Relaxed structures from a DFT study of Nb(CH3)3Cl adsorbed on Si-terminated NbSi2(10-12)

They can include metastable forms and reference structures, such as a clean host or a free molecule. Learned potentials proposed many of the starting structures, and made any amorphous part.

A slab (C3ClH9Nb28Si60), relaxed in rev-vdW-DF2 with the first 45 atoms held:
101
Lattice="14.3393 0 0 -4.658 10.7008 0 0 0 25" pbc="T T F"
Si 10.837 1.617 6
Si 6.56 2.243 6.037
Si -0.275 5.184 6
Si 9.787 5.81 6.037
Si 2.952 8.751 6
Si -1.325 9.377 6.037
Si 13.782 0.504 6.487
Si 2.67 4.071 6.487
Si 5.897 7.638 6.487
Nb 8.364 0.541 6.881
Si 4.105 1.081 6.863
Nb 11.592 4.108 6.881
Si 7.332 4.648 6.863
Nb 0.479 7.674 6.881
Si 10.559 8.215 6.863
Nb 0.284 2.986 7.313
Nb 3.511 6.553 7.313
Nb 6.738 10.12 7.313
Nb 1.702 0.082 7.744
Nb 4.929 3.648 7.744
Nb 8.156 7.215 7.744
Si 9.119 3.031 7.763
Si -1.993 6.598 7.763
Si 1.234 10.165 7.763
Si 12.238 1.901 8.138
Si 1.126 5.468 8.138
Si 4.353 9.035 8.138
Si 6.803 2.023 8.588
Si 2.526 2.649 8.626
Si 10.03 5.59 8.588
Si 5.753 6.216 8.626
Si -1.082 9.157 8.588
Si 8.981 9.783 8.626
Si 9.748 0.911 9.076
Si -1.364 4.478 9.076
Si 1.863 8.045 9.076
Nb 4.331 0.947 9.47
Si 0.071 1.487 9.451
Nb 7.558 4.514 9.47
Si 3.298 5.054 9.451
Nb 10.785 8.081 9.47
Si 6.525 8.621 9.451
Nb 10.589 3.393 9.901
Nb -0.523 6.96 9.901
Nb 2.704 10.526 9.901
Nb 12.01 0.5 10.31
Si 5.083 3.421 10.323
Nb 0.887 4.059 10.312
Nb 4.12 7.624 10.291
Si -2.798 10.57 10.323
Si 8.339 7 10.357
Si 8.226 2.291 10.702
Si 0.334 9.438 10.698
Si 11.43 5.872 10.759
Si 12.827 3.078 11.173
Si 5.929 5.97 11.236
Si 1.723 6.627 11.167
Si 9.153 9.537 11.233
Si 4.946 10.207 11.164
Si 2.736 2.443 11.27
Si 5.715 1.329 11.7
Si 8.998 4.864 11.732
Si -2.145 8.457 11.659
Nb 0.311 1.397 12.013
Nb 3.541 4.948 12.033
Nb 6.738 8.546 11.988
Si 10.449 1.899 12.168
Si -0.638 5.439 12.21
Si 2.544 9.019 12.174
Nb 3.382 0.214 12.401
Nb 6.627 3.75 12.406
Nb 9.764 7.344 12.579
Nb 7.961 0.835 12.826
Si 4.318 7.388 12.9
Nb 0.095 8.018 12.854
Si 12.254 0.133 12.969
Si 1.165 3.798 12.955
Nb 11.218 4.459 12.991
Si -3.617 9.87 13.078
Si 4.247 2.657 13.215
Si 7.221 6.374 13.25
Si 12.737 2.406 13.528
Si -2.117 6.933 13.536
Si 1.714 6.163 13.57
Si 4.905 9.698 13.567
Si 1.046 10.426 13.608
Si 8.839 3.027 13.744
Nb 9.041 5.319 14.747
H 12.134 4.538 14.941
H 5.529 5.812 14.881
C 6.581 6.075 15.074
Cl 9.522 7.783 15.15
C 11.161 4.88 15.402
H 6.948 5.207 15.668
H 6.635 6.979 15.698
H 11.432 5.808 15.932
H 10.959 4.082 16.134
C 8.868 5.325 16.982
H 8.575 4.287 17.237
H 8.089 6.003 17.363
H 9.8 5.553 17.515

A slab (C3ClH9Nb28Si60), relaxed in rev-vdW-DF2 with the first 45 atoms held:
101
Lattice="14.3393 0 0 -4.658 10.7008 0 0 0 25" pbc="T T F"
Si 10.837 1.617 6
Si 6.56 2.243 6.037
Si -0.275 5.184 6
Si 9.787 5.81 6.037
Si 2.952 8.751 6
Si -1.325 9.377 6.037
Si 13.782 0.504 6.487
Si 2.67 4.071 6.487
Si 5.897 7.638 6.487
Nb 8.364 0.541 6.881
Si 4.105 1.081 6.863
Nb 11.592 4.108 6.881
Si 7.332 4.648 6.863
Nb 0.479 7.674 6.881
Si 10.559 8.215 6.863
Nb 0.284 2.986 7.313
Nb 3.511 6.553 7.313
Nb 6.738 10.12 7.313
Nb 1.702 0.082 7.744
Nb 4.929 3.648 7.744
Nb 8.156 7.215 7.744
Si 9.119 3.031 7.763
Si -1.993 6.598 7.763
Si 1.234 10.165 7.763
Si 12.238 1.901 8.138
Si 1.126 5.468 8.138
Si 4.353 9.035 8.138
Si 6.803 2.023 8.588
Si 2.526 2.649 8.626
Si 10.03 5.59 8.588
Si 5.753 6.216 8.626
Si -1.082 9.157 8.588
Si 8.981 9.783 8.626
Si 9.748 0.911 9.076
Si -1.364 4.478 9.076
Si 1.863 8.045 9.076
Nb 4.331 0.947 9.47
Si 0.071 1.487 9.451
Nb 7.558 4.514 9.47
Si 3.298 5.054 9.451
Nb 10.785 8.081 9.47
Si 6.525 8.621 9.451
Nb 10.589 3.393 9.901
Nb -0.523 6.96 9.901
Nb 2.704 10.526 9.901
Nb 12.007 0.479 10.309
Si 5.072 3.422 10.312
Nb 0.888 4.062 10.318
Si 8.326 7.005 10.297
Nb 4.121 7.65 10.337
Si -2.798 10.557 10.311
Si 8.2 2.286 10.735
Si 11.453 5.876 10.728
Si 0.334 9.436 10.71
Si 12.843 3.04 11.147
Si 5.942 6.006 11.236
Si 1.728 6.633 11.174
Si 9.192 9.568 11.226
Si 4.949 10.198 11.153
Si 2.724 2.434 11.251
Si 5.734 1.333 11.711
Si 8.951 4.939 11.67
Si -2.189 8.465 11.711
Nb 0.306 1.376 12.04
Si 10.422 1.868 12.022
Nb 6.789 8.526 12.012
Nb 3.532 4.944 12.057
Si -0.667 5.476 12.204
Si 2.577 8.998 12.228
Nb 3.366 0.206 12.389
Nb 6.552 3.803 12.403
Nb 9.799 7.353 12.394
Si 1.139 3.843 12.95
Nb 11.189 4.421 12.886
Nb 0.063 8.009 12.862
Si 12.204 0.308 12.968
Nb 8.042 0.903 12.993
Si 4.409 7.407 12.967
Si 4.204 2.63 13.207
Si 7.376 6.239 13.201
Si -3.722 9.789 13.198
Si 8.8 3.367 13.541
Si 1.001 10.39 13.536
Si 13.035 2.791 13.568
Si 1.728 6.226 13.587
Si -2.215 6.876 13.609
Si 5.17 9.768 13.613
Nb 10.496 1.627 14.657
H 10.581 4.913 14.896
H 7.37 1.064 14.991
C 9.834 4.071 15.053
C 8.39 1.25 15.483
H 9.015 4.566 15.603
Cl 5.975 9.797 15.707
H 10.333 3.428 15.83
H 8.165 2.157 16.068
H 8.479 0.393 16.165
H 12.443 1.178 16.582
C 11.616 1.905 16.613
H 12.048 2.895 16.828
H 10.952 1.623 17.448

A slab (C3ClH9Nb28Si60), relaxed in rev-vdW-DF2 with the first 45 atoms held:
101
Lattice="14.3393 0 0 -4.658 10.7008 0 0 0 25" pbc="T T F"
Si 10.837 1.617 6
Si 6.56 2.243 6.037
Si -0.275 5.184 6
Si 9.787 5.81 6.037
Si 2.952 8.751 6
Si -1.325 9.377 6.037
Si 13.782 0.504 6.487
Si 2.67 4.071 6.487
Si 5.897 7.638 6.487
Nb 8.364 0.541 6.881
Si 4.105 1.081 6.863
Nb 11.592 4.108 6.881
Si 7.332 4.648 6.863
Nb 0.479 7.674 6.881
Si 10.559 8.215 6.863
Nb 0.284 2.986 7.313
Nb 3.511 6.553 7.313
Nb 6.738 10.12 7.313
Nb 1.702 0.082 7.744
Nb 4.929 3.648 7.744
Nb 8.156 7.215 7.744
Si 9.119 3.031 7.763
Si -1.993 6.598 7.763
Si 1.234 10.165 7.763
Si 12.238 1.901 8.138
Si 1.126 5.468 8.138
Si 4.353 9.035 8.138
Si 6.803 2.023 8.588
Si 2.526 2.649 8.626
Si 10.03 5.59 8.588
Si 5.753 6.216 8.626
Si -1.082 9.157 8.588
Si 8.981 9.783 8.626
Si 9.748 0.911 9.076
Si -1.364 4.478 9.076
Si 1.863 8.045 9.076
Nb 4.331 0.947 9.47
Si 0.071 1.487 9.451
Nb 7.558 4.514 9.47
Si 3.298 5.054 9.451
Nb 10.785 8.081 9.47
Si 6.525 8.621 9.451
Nb 10.589 3.393 9.901
Nb -0.523 6.96 9.901
Nb 2.704 10.526 9.901
Nb 12.01 0.497 10.325
Si 5.084 3.415 10.326
Nb 0.897 4.066 10.302
Si 8.348 7.012 10.343
Nb 4.103 7.625 10.288
Si -2.798 10.55 10.319
Si 8.235 2.292 10.716
Si 11.432 5.875 10.734
Si 0.336 9.429 10.702
Si 12.834 3.059 11.142
Si 2.737 2.426 11.231
Si 5.911 5.976 11.238
Si 1.715 6.629 11.166
Si 9.184 9.556 11.209
Si 4.955 10.191 11.191
Si 5.723 1.325 11.704
Si -2.196 8.438 11.726
Si 8.902 4.905 11.802
Nb 0.321 1.411 12.02
Nb 3.507 4.944 12.035
Nb 6.75 8.513 12.008
Si 10.483 1.888 12.192
Si -0.639 5.472 12.204
Si 2.52 9.03 12.167
Nb 3.372 0.199 12.4
Nb 6.578 3.749 12.407
Nb 9.758 7.386 12.548
Nb 7.976 0.857 12.873
Si 1.15 3.853 12.934
Nb 11.197 4.448 12.873
Si 4.348 7.427 12.885
Nb 0.07 8.024 12.859
Si 12.349 0.34 12.963
Si -3.663 9.86 13.143
Si 4.18 2.638 13.207
Si 7.317 6.263 13.18
Si 13.056 2.85 13.555
Si 8.989 3.176 13.603
Si 1.724 6.222 13.573
Si -2.168 6.834 13.606
Si 1.041 10.431 13.612
Si 5.102 9.777 13.651
H 6.308 4.206 14.566
C 6.699 5.258 14.696
Nb 7.549 9.217 14.761
H 5.845 5.79 15.144
Cl 9.206 7.544 15.349
H 7.52 5.166 15.424
H 13.883 0.562 15.73
H 4.967 8.099 15.764
C 12.901 0.151 16.015
H 12.187 0.986 16.106
C 5.932 8.521 16.082
H 6.469 7.748 16.667
H 5.721 9.379 16.746
H 8.348 10.359 17.004

A slab (C3ClH9Nb28Si60), relaxed in rev-vdW-DF2 with the first 45 atoms held:
101
Lattice="14.3393 0 0 -4.658 10.7008 0 0 0 25" pbc="T T F"
Si 10.837 1.617 6
Si 6.56 2.243 6.037
Si -0.275 5.184 6
Si 9.787 5.81 6.037
Si 2.952 8.751 6
Si -1.325 9.377 6.037
Si 13.782 0.504 6.487
Si 2.67 4.071 6.487
Si 5.897 7.638 6.487
Nb 8.364 0.541 6.881
Si 4.105 1.081 6.863
Nb 11.592 4.108 6.881
Si 7.332 4.648 6.863
Nb 0.479 7.674 6.881
Si 10.559 8.215 6.863
Nb 0.284 2.986 7.313
Nb 3.511 6.553 7.313
Nb 6.738 10.12 7.313
Nb 1.702 0.082 7.744
Nb 4.929 3.648 7.744
Nb 8.156 7.215 7.744
Si 9.119 3.031 7.763
Si -1.993 6.598 7.763
Si 1.234 10.165 7.763
Si 12.238 1.901 8.138
Si 1.126 5.468 8.138
Si 4.353 9.035 8.138
Si 6.803 2.023 8.588
Si 2.526 2.649 8.626
Si 10.03 5.59 8.588
Si 5.753 6.216 8.626
Si -1.082 9.157 8.588
Si 8.981 9.783 8.626
Si 9.748 0.911 9.076
Si -1.364 4.478 9.076
Si 1.863 8.045 9.076
Nb 4.331 0.947 9.47
Si 0.071 1.487 9.451
Nb 7.558 4.514 9.47
Si 3.298 5.054 9.451
Nb 10.785 8.081 9.47
Si 6.525 8.621 9.451
Nb 10.589 3.393 9.901
Nb -0.523 6.96 9.901
Nb 2.704 10.526 9.901
Nb 12.003 0.481 10.323
Si 5.093 3.438 10.313
Nb 0.893 4.067 10.304
Si 8.304 6.992 10.304
Nb 4.105 7.628 10.304
Si -2.779 10.581 10.363
Si 8.231 2.301 10.695
Si 11.467 5.86 10.688
Si 0.337 9.422 10.742
Si 9.24 9.554 11.095
Si 12.853 3.036 11.187
Si 1.705 6.641 11.165
Si 4.956 10.169 11.159
Si 2.663 2.423 11.257
Si 5.954 6.027 11.271
Si 5.773 1.306 11.631
Si 8.936 4.896 11.681
Si -2.161 8.537 11.715
Nb 0.274 1.339 12.047
Nb 3.533 4.985 12.027
Nb 6.82 8.513 12.073
Si 10.409 1.9 12.159
Si -0.659 5.481 12.226
Si 2.569 9.025 12.242
Nb 6.615 3.788 12.368
Nb 9.81 7.307 12.381
Nb 3.416 0.243 12.456
Nb 11.178 4.379 12.763
Nb 7.986 0.886 12.856
Si 1.102 3.792 12.943
Si 4.421 7.417 12.939
Si 12.196 0.273 12.99
Si 4.329 2.744 13.015
Nb 0.075 8.069 13.001
Si 7.471 6.172 13.219
Si 9.464 9.628 13.449
Si 1.768 6.191 13.547
Si 12.73 2.56 13.611
Si 8.922 3.301 13.592
Si 5.037 9.838 13.577
Si 1.092 10.531 13.586
Si -2.306 6.583 13.696
H 3.009 1.35 14.149
Nb -2.58 9.012 14.431
C 2.527 0.483 14.731
H 1.583 0.946 15.045
Cl -0.255 8.614 15.506
H 3.202 0.399 15.598
C -2.392 6.417 15.624
H 11.108 5.73 15.811
H -1.433 5.975 15.936
H -2.55 7.299 16.264
C -3.539 9.365 16.445
H -4.083 10.317 16.523
H 10.073 8.557 16.638
H -2.782 9.343 17.248

A slab (C3ClH9Nb28Si60), relaxed in rev-vdW-DF2 with the first 45 atoms held:
101
Lattice="14.3393 0 0 -4.658 10.7008 0 0 0 25" pbc="T T F"
Si 10.837 1.617 6
Si 6.56 2.243 6.037
Si -0.275 5.184 6
Si 9.787 5.81 6.037
Si 2.952 8.751 6
Si -1.325 9.377 6.037
Si 13.782 0.504 6.487
Si 2.67 4.071 6.487
Si 5.897 7.638 6.487
Nb 8.364 0.541 6.881
Si 4.105 1.081 6.863
Nb 11.592 4.108 6.881
Si 7.332 4.648 6.863
Nb 0.479 7.674 6.881
Si 10.559 8.215 6.863
Nb 0.284 2.986 7.313
Nb 3.511 6.553 7.313
Nb 6.738 10.12 7.313
Nb 1.702 0.082 7.744
Nb 4.929 3.648 7.744
Nb 8.156 7.215 7.744
Si 9.119 3.031 7.763
Si -1.993 6.598 7.763
Si 1.234 10.165 7.763
Si 12.238 1.901 8.138
Si 1.126 5.468 8.138
Si 4.353 9.035 8.138
Si 6.803 2.023 8.588
Si 2.526 2.649 8.626
Si 10.03 5.59 8.588
Si 5.753 6.216 8.626
Si -1.082 9.157 8.588
Si 8.981 9.783 8.626
Si 9.748 0.911 9.076
Si -1.364 4.478 9.076
Si 1.863 8.045 9.076
Nb 4.331 0.947 9.47
Si 0.071 1.487 9.451
Nb 7.558 4.514 9.47
Si 3.298 5.054 9.451
Nb 10.785 8.081 9.47
Si 6.525 8.621 9.451
Nb 10.589 3.393 9.901
Nb -0.523 6.96 9.901
Nb 2.704 10.526 9.901
Nb 12.009 0.484 10.294
Si 5.105 3.423 10.325
Nb 0.893 4.055 10.295
Si 8.318 6.999 10.329
Nb 4.117 7.626 10.307
Si -2.804 10.569 10.331
Si 8.224 2.294 10.709
Si 11.465 5.86 10.7
Si 0.318 9.453 10.708
Si 2.673 2.412 11.221
Si 12.831 3.054 11.167
Si 1.721 6.615 11.161
Si 4.956 10.205 11.18
Si 5.962 6.009 11.274
Si 9.181 9.566 11.313
Si -2.13 8.468 11.647
Si 5.724 1.255 11.745
Si 8.949 4.891 11.686
Nb 0.298 1.397 12.001
Nb 3.53 4.976 12.02
Nb 6.775 8.515 12.038
Si 10.443 1.885 12.204
Si -0.642 5.442 12.19
Si 2.621 9.002 12.164
Nb 6.617 3.768 12.396
Nb 9.846 7.311 12.409
Nb 3.308 0.21 12.459
Nb 11.196 4.412 12.813
Si 12.22 0.243 12.915
Nb 7.977 0.876 12.876
Nb 0.098 8.019 12.866
Si 4.269 2.754 13
Si 1.128 3.768 12.953
Si 4.397 7.362 12.952
Si 7.492 6.22 13.208
Si -3.811 9.92 13.393
Si 12.794 2.568 13.578
Si 8.939 3.306 13.604
Si 1.669 6.094 13.578
Si 4.932 9.716 13.584
Si 1.167 10.273 13.644
Si -2.234 6.657 13.715
Nb -1.597 8.951 14.697
Cl 3.306 0.743 14.988
H 8.819 9.601 15.201
C 9.867 9.943 15.228
H 0.232 0.27 15.616
C -2.325 6.783 15.706
H 11.047 6.279 15.838
H -3.95 9.284 15.944
H -1.517 6.176 16.14
H -2.39 7.694 16.348
C -0.554 9.082 16.648
H 0.267 9.812 16.64
H -0.136 8.09 16.887
H -1.249 9.373 17.458
